Relaxed structures: P-43m Cu3TaSe4(100) on Cmc21 SrBi2Ta2O9(100)

2 cells of Cu3TaSe4(100) on 2 of SrBi2Ta2O9(100), with [011] along [01-1]; the film is strained by −1.5% and −1.8% in the plane and +1.0% along its normal. The learned potential PET-MAD placed the film on the substrate, for up to three pairs of terminations. DFT then relaxed up to 6 Å on each side of the interface, with the rest of the substrate held and the rest of the film rigid, and the same atoms of each slab alone.

The interface (16 Bi, 24 Cu, 72 O, 32 Se, 8 Sr and 24 Ta atoms), relaxed in r2SCAN+rVV10:
176
Lattice="5.518 5.5331 0 -5.518 5.5331 0 0 0 61.44" pbc="T T F"
O -1.363 5.213 6.529
O 4.155 5.213 6.529
O -4.125 5.875 6.529
O 1.393 5.875 6.529
Bi -0.221 0.95 7.638
Bi -2.981 4.596 7.627
Bi 2.537 4.596 7.627
Bi -0.221 6.483 7.638
O 0.115 4.758 8.94
O -2.646 6.312 8.939
O 2.872 6.312 8.939
O 0.115 10.291 8.94
O -1.224 2.709 10.679
O 1.533 2.82 10.685
Ta 0.074 4.178 10.739
Ta -2.684 6.886 10.741
Ta 2.834 6.886 10.741
O -1.224 8.242 10.679
O 1.533 8.353 10.685
Ta 0.074 9.712 10.739
O -1.313 5.49 11.2
O 4.205 5.49 11.2
O -4.073 5.575 11.199
O 1.445 5.575 11.199
Sr 0.033 1.392 12.817
O 0.132 3.922 12.817
Sr -2.725 4.141 12.817
Sr 2.792 4.141 12.817
Sr 0.034 6.925 12.817
O -2.627 7.144 12.817
O 2.891 7.144 12.817
O 0.132 9.455 12.817
O -1.349 5.449 14.53
O 4.169 5.449 14.53
O -4.108 5.617 14.53
O 1.41 5.617 14.53
O -1.154 2.648 14.918
O 1.605 2.885 14.918
Ta 0.073 4.16 14.918
Ta -2.685 6.906 14.918
Ta 2.832 6.906 14.918
O -1.154 8.182 14.918
O 1.605 8.418 14.918
Ta 0.073 9.693 14.918
O 0.152 4.501 16.767
O -2.607 6.566 16.767
O 2.911 6.565 16.767
O 0.152 10.034 16.767
Bi -0.213 1.216 17.761
Bi -2.972 4.317 17.761
Bi 2.546 4.317 17.761
Bi -0.213 6.749 17.761
O -1.463 2.712 18.973
O 1.296 2.821 18.973
O -1.463 5.478 19.038
O 4.055 5.479 19.038
O -4.222 5.588 19.038
O 1.296 5.588 19.038
O -1.463 8.245 18.973
O 1.296 8.354 18.973
Bi -0.213 3.983 20.25
Bi -2.972 7.083 20.25
Bi 2.546 7.083 20.25
Bi -0.213 9.516 20.25
O 0.152 1.734 21.244
O -2.607 3.799 21.244
O 2.911 3.799 21.244
O 0.152 7.267 21.244
Ta 0.074 1.393 23.092
Ta -2.685 4.14 23.092
Ta 2.833 4.14 23.092
O -1.154 5.415 23.093
O 4.364 5.415 23.093
O -3.913 5.651 23.093
O 1.605 5.651 23.093
Ta 0.073 6.926 23.092
O -1.349 2.682 23.481
O 1.41 2.851 23.481
O -1.349 8.215 23.481
O 1.41 8.384 23.481
O 0.132 1.156 25.194
Sr 0.033 4.158 25.194
O -2.627 4.377 25.194
O 2.891 4.378 25.194
O 0.132 6.689 25.194
Sr -2.725 6.908 25.194
Sr 2.792 6.908 25.194
Sr 0.034 9.691 25.194
O -1.325 2.731 26.781
O 1.452 2.808 26.797
O -1.302 8.259 26.808
O 1.447 8.337 26.788
Ta -2.705 4.138 27.239
Ta 0.057 1.437 27.27
Ta 2.845 4.084 27.317
O -1.243 5.484 27.345
O -4.003 5.592 27.349
Ta 0.076 6.936 27.259
O 4.27 5.499 27.379
O 1.524 5.574 27.37
O 0.092 2.125 29.026
O -2.647 3.49 29.029
O 2.905 3.433 29.077
O 0.206 7.532 29.052
Bi 2.475 7.132 29.994
Bi -0.438 3.78 30.448
Bi -3.269 7.288 30.507
Bi -0.329 9.036 30.657
O -1.413 2.134 31.256
O 1.35 3.368 31.39
O -1.4 7.472 31.36
O 1.481 8.298 31.393
Cu -2.496 2.761 32.858
Se -3.767 6.817 33.913
Se -0.906 9.651 33.941
Se -1.004 4.172 34.006
Se 1.764 6.751 34.128
Cu 0.404 2.692 35.33
Ta -2.351 8.23 35.292
Cu -2.461 5.485 35.427
Cu 0.391 8.262 35.428
Ta -2.358 2.707 35.478
Cu 3.287 5.451 35.464
Se 1.779 4.089 36.767
Se -0.995 6.839 36.799
Se -0.889 1.331 36.875
Se -3.784 4.105 36.893
Cu -2.372 8.239 38.199
Cu -2.35 2.699 38.256
Se -0.975 4.117 39.628
Se -3.764 6.835 39.627
Se 1.754 6.835 39.627
Se -0.975 9.65 39.628
Ta -2.367 2.707 41.061
Cu 0.392 2.708 41.055
Cu -2.374 5.474 41.07
Cu 3.144 5.474 41.07
Ta -2.367 8.24 41.061
Cu 0.391 8.242 41.055
Se -0.966 1.308 42.495
Se -3.775 4.106 42.494
Se 1.743 4.106 42.494
Se -0.966 6.841 42.495
Cu -2.371 2.709 43.897
Cu -2.371 8.242 43.897
Se -0.975 4.117 45.302
Se -3.764 6.835 45.3
Se 1.754 6.835 45.3
Se -0.975 9.65 45.302
Ta -2.367 2.707 46.735
Cu 0.392 2.708 46.729
Cu -2.374 5.474 46.744
Cu 3.144 5.474 46.744
Ta -2.367 8.24 46.735
Cu 0.391 8.242 46.729
Se -0.966 1.308 48.169
Se -3.775 4.106 48.168
Se 1.743 4.106 48.168
Se -0.966 6.841 48.169
Cu -2.371 2.709 49.571
Cu -2.371 8.242 49.571
Se -3.771 6.829 50.934
Se -0.962 9.651 50.93
Se -0.979 4.1 51.007
Se 1.764 6.846 51.009
Ta -2.362 8.239 52.337
Cu 0.393 2.649 52.392
Cu -2.429 5.469 52.4
Cu 3.214 5.474 52.399
Cu 0.399 8.305 52.392
Ta -2.362 2.704 52.483
Se 1.729 4.133 53.803
Se -0.94 6.81 53.806
Se -0.959 1.298 53.855
Se -3.763 4.105 53.859
Cu -2.376 8.227 54.929

The strained slab of P-43m Cu3TaSe4(100) alone (24 Cu, 32 Se and 8 Ta atoms), relaxed in r2SCAN+rVV10:
64
Lattice="5.518 5.5331 0 -5.518 5.5331 0 0 0 35.84" pbc="T T F"
Cu -2.398 2.714 6.895
Se -0.969 4.138 8.018
Se -3.793 6.839 7.953
Se 1.698 6.822 8.024
Se -0.987 9.659 7.958
Ta -2.392 8.249 9.324
Cu 0.37 2.636 9.423
Cu -2.464 5.482 9.423
Cu 3.19 5.478 9.424
Cu 0.366 8.322 9.428
Ta -2.393 2.715 9.491
Se 1.733 4.103 10.802
Se -1.003 6.854 10.799
Se -0.989 1.302 10.895
Se -3.798 4.125 10.898
Cu -2.388 8.249 12.223
Cu -2.388 2.717 12.278
Se -0.994 4.122 13.644
Se -3.783 6.84 13.643
Se 1.735 6.84 13.643
Se -0.994 9.655 13.644
Ta -2.387 2.712 15.077
Cu 0.372 2.713 15.071
Cu -2.393 5.479 15.086
Cu 3.125 5.479 15.086
Ta -2.387 8.245 15.077
Cu 0.372 8.247 15.071
Se -0.986 1.313 16.512
Se -3.794 4.111 16.51
Se 1.724 4.111 16.51
Se -0.986 6.846 16.512
Cu -2.39 2.714 17.913
Cu -2.39 8.247 17.913
Se -0.994 4.122 19.318
Se -3.783 6.84 19.317
Se 1.735 6.84 19.317
Se -0.994 9.655 19.318
Cu 0.372 2.713 20.745
Cu 0.372 8.247 20.745
Ta -2.387 2.712 20.751
Cu -2.393 5.479 20.76
Cu 3.125 5.479 20.76
Ta -2.387 8.245 20.751
Se -0.986 1.313 22.186
Se -3.794 4.111 22.184
Se 1.724 4.111 22.184
Se -0.986 6.846 22.186
Cu -2.39 2.714 23.587
Cu -2.39 8.247 23.587
Se -0.981 9.656 24.946
Se -0.998 4.105 25.023
Se -3.79 6.834 24.95
Se 1.745 6.851 25.026
Cu 0.374 2.654 26.409
Cu -2.449 5.474 26.416
Cu 3.195 5.479 26.415
Ta -2.381 8.244 26.354
Cu 0.38 8.31 26.408
Ta -2.381 2.709 26.499
Se 1.71 4.138 27.819
Se -0.96 6.815 27.822
Se -0.978 1.304 27.871
Se -3.783 4.11 27.875
Cu -2.395 8.232 28.945
